Relaxed structures from a DFT study of these cases:
- the reaction Ti* + H(Me2amd)(g) → Ti(Me2amd)* + H* (on O) (Me2amd = N,N'-dimethylacetamidinate) at a top Ti atom (originally bonded to 5 O) on bare rutile TiO2(110)
- a top Ti atom (originally bonded to 5 O) carrying 1 Me2amd (the surface has 1 H on its O atoms; Me2amd = N,N'-dimethylacetamidinate) on bare rutile TiO2(110)

They can include metastable forms and reference structures, such as a clean host or a free molecule. Learned potentials proposed many of the starting structures, and made any amorphous part.

A slab (C4H22N2O78Ti36), relaxed in r2SCAN+rVV10 with the first 54 atoms held:
142
Lattice="10.9719 0 0 3.3121 10.4601 0 0 0 30" pbc="T T F"
H 0.693 0.504 6
H 3.074 2.247 6
H 5.455 3.991 6
H 7.835 5.734 6
H 10.216 7.477 6
H 12.597 9.221 6
H 6.201 1.511 6.433
O 2.484 1.582 6.391
O 4.865 3.325 6.391
H 8.581 3.255 6.433
H 10.962 4.998 6.433
O 7.245 5.068 6.391
H 2.371 6.741 6.433
O 9.626 6.812 6.391
H 4.751 8.485 6.433
O 12.007 8.555 6.391
H 7.132 10.228 6.433
O 3.415 10.299 6.391
O 6.676 0.872 7.001
O 9.057 2.615 7.001
O 11.438 4.358 7.001
O 2.846 6.102 7.001
O 5.227 7.845 7.001
O 7.608 9.588 7.001
Ti 0 0 8.27
Ti 5.486 0 8.27
O 9.032 0.152 8.27
O 4.321 1.591 8.27
Ti 2.381 1.743 8.27
Ti 7.867 1.743 8.27
O 11.413 1.895 8.27
O 6.701 3.335 8.27
Ti 4.761 3.487 8.27
Ti 10.247 3.487 8.27
O 2.821 3.639 8.27
O 9.082 5.078 8.27
Ti 1.656 5.23 8.27
Ti 7.142 5.23 8.27
O 5.202 5.382 8.27
O 11.463 6.821 8.27
Ti 4.037 6.973 8.27
Ti 9.523 6.973 8.27
O 7.583 7.125 8.27
O 2.871 8.565 8.27
Ti 6.417 8.717 8.27
Ti 11.903 8.717 8.27
O 9.963 8.869 8.27
O 5.252 10.308 8.27
O 6.676 0.872 9.538
O 9.057 2.615 9.538
O 11.438 4.358 9.538
O 2.846 6.102 9.538
O 5.227 7.845 9.538
O 7.608 9.588 9.538
O 0.049 -0.001 10.307
O 2.387 1.709 10.31
O 4.768 3.464 10.29
O 7.163 5.221 10.294
O 9.544 6.962 10.294
O 11.938 8.709 10.289
Ti 5.972 4.277 11.421
Ti 10.808 7.801 11.426
O 8.632 0.702 11.533
Ti 3.555 2.498 11.489
O 7.115 2.765 11.539
O 2.422 4.19 11.535
O 9.504 4.52 11.543
O 4.807 5.92 11.536
Ti 8.391 6.04 11.458
O 11.886 6.255 11.547
O 7.197 7.666 11.54
O 9.582 9.417 11.528
Ti 13.219 9.591 11.477
Ti 6.719 0.814 11.594
O 4.759 1.015 11.559
O 11.016 2.455 11.559
Ti 11.497 4.298 11.586
O 3.299 7.985 11.561
O 5.688 9.727 11.592
Ti 1.251 0.81 11.651
Ti 9.09 2.576 11.684
Ti 2.896 6.066 11.669
Ti 5.274 7.793 11.661
Ti 7.655 9.533 11.666
O 2.418 1.755 12.844
O 4.786 3.491 12.822
O 7.157 5.22 12.834
O 9.537 6.973 12.835
O 11.903 8.707 12.82
O 14.273 10.438 12.838
O 6.717 0.852 13.524
O 9.04 2.629 13.518
O 11.443 4.37 13.51
O 2.869 6.069 13.535
O 5.268 7.772 13.526
O 7.681 9.541 13.529
Ti 4.773 3.47 14.597
Ti 7.165 5.203 14.615
Ti 9.538 6.977 14.617
Ti 11.935 8.702 14.595
O 5.262 10.307 14.743
O 11.428 1.87 14.8
Ti 10.351 3.568 14.849
Ti 0.036 0.002 14.854
O 9.048 0.096 14.946
O 4.35 1.625 14.922
Ti 2.383 1.72 14.879
Ti 7.784 1.664 14.888
O 2.896 3.614 14.935
O 2.838 8.553 14.909
O 6.718 3.351 14.957
O 9.079 5.089 14.957
Ti 1.712 5.254 14.996
O 5.267 5.324 14.983
O 11.451 6.841 14.958
Ti 4.074 6.959 14.989
O 7.634 7.062 14.98
Ti 6.427 8.685 14.967
O 10.004 8.806 14.982
Ti 8.779 10.415 14.993
O 11.476 4.306 16.039
O 6.696 0.852 16.062
O 9.116 2.57 16.121
O 2.878 6.095 16.091
O 5.224 7.878 16.073
O 7.58 9.598 16.075
H 9.586 2.002 16.742
N 0.317 0.078 16.919
N 2.207 1.444 16.919
H 12.719 9.705 17.244
H 3.466 3.066 17.251
C 1.396 0.582 17.532
C 3.238 2.107 17.716
H 3.085 8.647 17.723
C 13.708 9.685 17.704
H 4.155 1.511 17.761
H 2.893 2.326 18.726
H 13.59 10.045 18.727
C 1.722 0.128 18.932
H 2.788 0.204 19.118
H 4.741 9.55 19.061
H 1.199 0.724 19.685

A slab (C4H22N2O78Ti36), relaxed in r2SCAN+rVV10 with the first 54 atoms held:
142
Lattice="10.9719 0 0 3.3121 10.4601 0 0 0 30" pbc="T T F"
H 0.693 0.504 6
H 3.074 2.247 6
H 5.455 3.991 6
H 7.835 5.734 6
H 10.216 7.477 6
H 12.597 9.221 6
H 6.201 1.511 6.433
O 2.484 1.582 6.391
O 4.865 3.325 6.391
H 8.581 3.255 6.433
H 10.962 4.998 6.433
O 7.245 5.068 6.391
H 2.371 6.741 6.433
O 9.626 6.812 6.391
H 4.751 8.485 6.433
O 12.007 8.555 6.391
H 7.132 10.228 6.433
O 3.415 10.299 6.391
O 6.676 0.872 7.001
O 9.057 2.615 7.001
O 11.438 4.358 7.001
O 2.846 6.102 7.001
O 5.227 7.845 7.001
O 7.608 9.588 7.001
Ti 0 0 8.27
Ti 5.486 0 8.27
O 9.032 0.152 8.27
O 4.321 1.591 8.27
Ti 2.381 1.743 8.27
Ti 7.867 1.743 8.27
O 11.413 1.895 8.27
O 6.701 3.335 8.27
Ti 4.761 3.487 8.27
Ti 10.247 3.487 8.27
O 2.821 3.639 8.27
O 9.082 5.078 8.27
Ti 1.656 5.23 8.27
Ti 7.142 5.23 8.27
O 5.202 5.382 8.27
O 11.463 6.821 8.27
Ti 4.037 6.973 8.27
Ti 9.523 6.973 8.27
O 7.583 7.125 8.27
O 2.871 8.565 8.27
Ti 6.417 8.717 8.27
Ti 11.903 8.717 8.27
O 9.963 8.869 8.27
O 5.252 10.308 8.27
O 6.676 0.872 9.538
O 9.057 2.615 9.538
O 11.438 4.358 9.538
O 2.846 6.102 9.538
O 5.227 7.845 9.538
O 7.608 9.588 9.538
O 2.387 1.709 10.31
O 4.768 3.463 10.291
O 7.163 5.221 10.294
O 9.544 6.962 10.294
O 11.939 8.709 10.289
O 3.36 10.458 10.308
Ti 5.974 4.276 11.421
Ti 10.808 7.801 11.425
O 8.633 0.701 11.533
Ti 3.557 2.497 11.487
O 7.115 2.764 11.537
O 2.422 4.188 11.535
O 9.504 4.519 11.541
O 4.809 5.921 11.538
Ti 8.392 6.038 11.458
O 11.887 6.255 11.545
O 7.197 7.665 11.543
O 9.581 9.416 11.53
Ti 13.22 9.589 11.48
Ti 6.72 0.811 11.594
O 4.759 1.015 11.56
O 11.017 2.454 11.559
Ti 11.5 4.298 11.582
O 3.298 7.984 11.563
O 5.688 9.727 11.591
Ti 1.248 0.811 11.652
Ti 9.088 2.576 11.681
Ti 2.897 6.068 11.669
Ti 5.277 7.794 11.664
Ti 7.652 9.535 11.671
O 2.419 1.751 12.846
O 4.786 3.492 12.821
O 7.16 5.216 12.834
O 9.54 6.968 12.836
O 11.902 8.707 12.821
O 3.305 10.435 12.842
O 6.718 0.852 13.523
O 9.036 2.629 13.514
O 11.444 4.376 13.507
O 2.868 6.068 13.535
O 5.269 7.779 13.53
O 7.674 9.541 13.531
Ti 4.764 3.481 14.596
Ti 7.171 5.196 14.616
Ti 9.546 6.967 14.617
Ti 11.93 8.708 14.596
O 11.428 1.867 14.769
Ti 10.359 3.558 14.838
O 5.265 10.305 14.788
Ti 0.036 0.001 14.863
O 4.347 1.621 14.917
Ti 2.396 1.701 14.873
Ti 7.781 1.667 14.888
O 2.9 3.616 14.935
O 2.843 8.556 14.905
O 9.043 0.093 14.954
O 6.717 3.35 14.963
O 9.083 5.083 14.954
Ti 1.717 5.249 14.995
O 5.268 5.325 14.977
O 11.454 6.841 14.964
Ti 4.074 6.961 14.991
O 7.639 7.056 14.985
Ti 6.437 8.671 14.981
O 10.003 8.804 14.974
Ti 8.782 10.41 14.996
O 11.48 4.295 16.037
O 6.692 0.855 16.062
O 9.121 2.566 16.118
O 2.875 6.098 16.091
O 5.227 7.865 16.076
O 7.592 9.59 16.078
H 9.605 1.962 16.694
N 0.224 0.221 16.927
N 2.109 1.599 16.926
H 4.021 2.381 17.192
H 13.351 8.966 17.182
C 1.103 1.008 17.565
C 3.066 2.374 17.715
C 13.602 9.866 17.741
H 2.73 3.408 17.841
H 12.668 10.39 17.979
H 3.253 1.926 18.69
H 3.099 9.533 18.666
C 0.922 1.263 19.041
H 10.862 1.108 19.343
H 1.197 2.287 19.281
H 1.552 0.598 19.638

A slab (C4H22N2O78Ti36), relaxed in r2SCAN+rVV10 with the first 54 atoms held:
142
Lattice="10.9719 0 0 3.3121 10.4601 0 0 0 30" pbc="T T F"
H 0.693 0.504 6
H 3.074 2.247 6
H 5.455 3.991 6
H 7.835 5.734 6
H 10.216 7.477 6
H 12.597 9.221 6
H 6.201 1.511 6.433
O 2.484 1.582 6.391
O 4.865 3.325 6.391
H 8.581 3.255 6.433
H 10.962 4.998 6.433
O 7.245 5.068 6.391
H 2.371 6.741 6.433
O 9.626 6.812 6.391
H 4.751 8.485 6.433
O 12.007 8.555 6.391
H 7.132 10.228 6.433
O 3.415 10.299 6.391
O 6.676 0.872 7.001
O 9.057 2.615 7.001
O 11.438 4.358 7.001
O 2.846 6.102 7.001
O 5.227 7.845 7.001
O 7.608 9.588 7.001
Ti 0 0 8.27
Ti 5.486 0 8.27
O 9.032 0.152 8.27
O 4.321 1.591 8.27
Ti 2.381 1.743 8.27
Ti 7.867 1.743 8.27
O 11.413 1.895 8.27
O 6.701 3.335 8.27
Ti 4.761 3.487 8.27
Ti 10.247 3.487 8.27
O 2.821 3.639 8.27
O 9.082 5.078 8.27
Ti 1.656 5.23 8.27
Ti 7.142 5.23 8.27
O 5.202 5.382 8.27
O 11.463 6.821 8.27
Ti 4.037 6.973 8.27
Ti 9.523 6.973 8.27
O 7.583 7.125 8.27
O 2.871 8.565 8.27
Ti 6.417 8.717 8.27
Ti 11.903 8.717 8.27
O 9.963 8.869 8.27
O 5.252 10.308 8.27
O 6.676 0.872 9.538
O 9.057 2.615 9.538
O 11.438 4.358 9.538
O 2.846 6.102 9.538
O 5.227 7.845 9.538
O 7.608 9.588 9.538
O 0.033 0.014 10.312
O 2.372 1.727 10.314
O 4.761 3.48 10.294
O 7.153 5.235 10.298
O 9.529 6.978 10.295
O 11.926 8.727 10.292
Ti 5.942 4.317 11.424
Ti 10.818 7.792 11.426
O 4.742 1.015 11.53
Ti 3.542 2.51 11.491
O 7.108 2.777 11.549
O 9.498 4.521 11.538
Ti 8.403 6.02 11.464
O 11.887 6.265 11.534
Ti 7.698 9.478 11.451
Ti 13.191 9.63 11.486
O 8.619 0.711 11.571
O 11.009 2.455 11.59
O 2.426 4.196 11.566
O 4.809 5.938 11.568
O 7.198 7.686 11.576
O 3.294 7.999 11.563
O 9.557 9.416 11.573
O 5.691 9.74 11.564
Ti 1.238 0.821 11.663
Ti 6.671 0.878 11.735
Ti 9.075 2.57 11.669
Ti 11.496 4.301 11.664
Ti 2.896 6.082 11.671
Ti 5.236 7.855 11.739
O 4.789 3.481 12.828
O 7.155 5.231 12.836
O 9.544 6.961 12.832
O 11.897 8.708 12.819
O 3.313 10.431 12.849
O 2.448 1.713 12.864
H 3.625 0.055 13.431
O 9.013 2.654 13.527
O 11.424 4.42 13.518
O 2.847 6.117 13.542
O 7.526 9.742 13.515
O 6.66 0.894 13.567
O 5.239 7.837 13.566
Ti 4.774 3.466 14.605
Ti 7.131 5.244 14.617
Ti 9.525 6.992 14.614
Ti 11.894 8.763 14.593
O 11.405 1.891 14.748
O 9.016 0.118 14.922
O 2.88 3.662 14.935
O 7.605 7.13 14.934
O 2.811 8.584 14.935
O 9.95 8.859 14.915
Ti 3.37 10.436 14.892
O 5.257 10.351 14.853
O 4.315 1.655 14.975
Ti 2.298 1.835 14.951
Ti 7.906 1.77 15.01
O 6.685 3.399 14.979
Ti 10.239 3.527 14.963
O 9.04 5.145 14.986
Ti 12.601 5.272 14.989
O 5.234 5.363 14.97
Ti 4.015 6.943 15.019
O 11.413 6.892 14.998
Ti 5.526 0.051 15.11
Ti 6.387 8.69 15.098
O 6.704 0.911 16.145
O 9.105 2.611 16.077
O 11.454 4.333 16.06
O 2.825 6.113 16.097
O 5.179 7.876 16.133
O 7.601 9.606 16.113
N 0.151 0.285 16.933
N 1.999 1.705 16.96
H 13.153 9.13 17.22
H 3.917 2.448 17.279
C 0.953 1.136 17.571
C 13.394 10.074 17.708
H 9.173 0.222 17.766
C 2.944 2.474 17.768
H 2.629 3.518 17.863
H 13.732 9.825 18.714
H 3.082 2.038 18.758
C 0.657 1.496 19.003
H 10.556 1.491 19.175
H 1.032 2.488 19.235
H 1.116 0.784 19.695
